Relaxed surfaces of NiZnF6 (R-3)

Miller indices refer to the conventional cell with roughly a = 4.9 Å, c = 13.1 Å. A slab's termination, or an adsorbate's site, needn't be the most stable one. Unless it was free, the lattice is the bulk crystal's, which may come from another functional.

A (01-15) slab (60 F, 10 Ni and 10 Zn atoms), relaxed in r2SCAN+rVV10:
80
Lattice="4.7628 0 0 0 16.2845 0 0 0 25.0314" pbc="T T F"
F 0.393 9.319 6.976
F 1.045 2.012 7.256
F 3.782 4.687 7.645
F 3.471 1.147 7.687
F 1.758 13.133 7.666
Zn 2.631 2.976 7.79
F 1.781 8.377 7.807
F 3.946 12.159 8.284
F 1.399 4.345 8.355
Zn 0.1 10.478 8.356
F 2.935 7.584 8.532
F 0.664 15.839 8.518
Ni 0.146 1.265 8.741
F 1.841 11.039 8.997
F 4.168 2.918 9.204
Ni 4.677 4.725 9.243
Ni 2.485 12.695 9.17
F 0.527 6.43 9.329
F 3.19 14.319 9.343
F 1.652 1.718 9.708
F 3.984 9.758 9.92
F 1.021 13.199 10.035
F 3.188 5.189 10.102
Zn 0.119 14.933 10.213
F 3.917 0.61 10.279
Zn 2.226 6.909 10.358
F 1.359 8.686 10.588
F 0.71 4.371 10.806
F 3.197 12.224 10.769
F 1.67 15.844 11.096
Ni 2.401 1.163 11.339
F 3.893 7.687 11.282
Ni 4.695 9.264 11.48
F 3.139 2.768 11.568
F 0.733 10.855 11.633
F 4.124 14.539 11.998
F 0.896 1.783 12.185
F 1.608 6.413 12.17
F 3.269 9.875 12.346
Zn 0 3.507 12.516
Zn 2.381 11.649 12.516
F 1.494 13.423 12.685
F 3.867 5.231 12.846
F 3.154 0.601 12.861
F 0.639 8.759 13.033
F 4.03 12.443 13.399
F 1.623 4.246 13.463
Ni 0.068 14.034 13.551
Ni 2.362 5.851 13.693
F 0.869 15.611 13.749
F 3.093 7.454 13.936
F 4.052 2.643 14.226
F 1.566 11.074 14.262
F 3.404 14.612 14.443
Zn 2.537 0.105 14.673
F 0.846 6.404 14.753
Zn 4.644 8.366 14.819
F 1.575 1.825 14.929
F 3.741 10.1 14.996
F 0.779 13.541 15.111
F 3.111 5.295 15.323
F 4.236 0.584 15.703
F 1.573 8.979 15.688
Ni 0.086 2.289 15.789
F 0.595 4.096 15.828
Ni 2.277 10.603 15.861
F 2.922 12.259 16.034
Ni 4.617 5.749 16.29
F 4.099 7.459 16.513
F 1.827 15.714 16.499
F 3.364 2.669 16.677
F 0.817 11.139 16.748
Zn 4.663 12.82 16.675
Zn 2.132 4.038 17.242
F 2.982 14.922 17.224
F 1.292 5.867 17.344
F 0.981 2.327 17.387
F 3.005 10.165 17.365
F 3.718 5.002 17.776
F 4.37 13.979 18.055
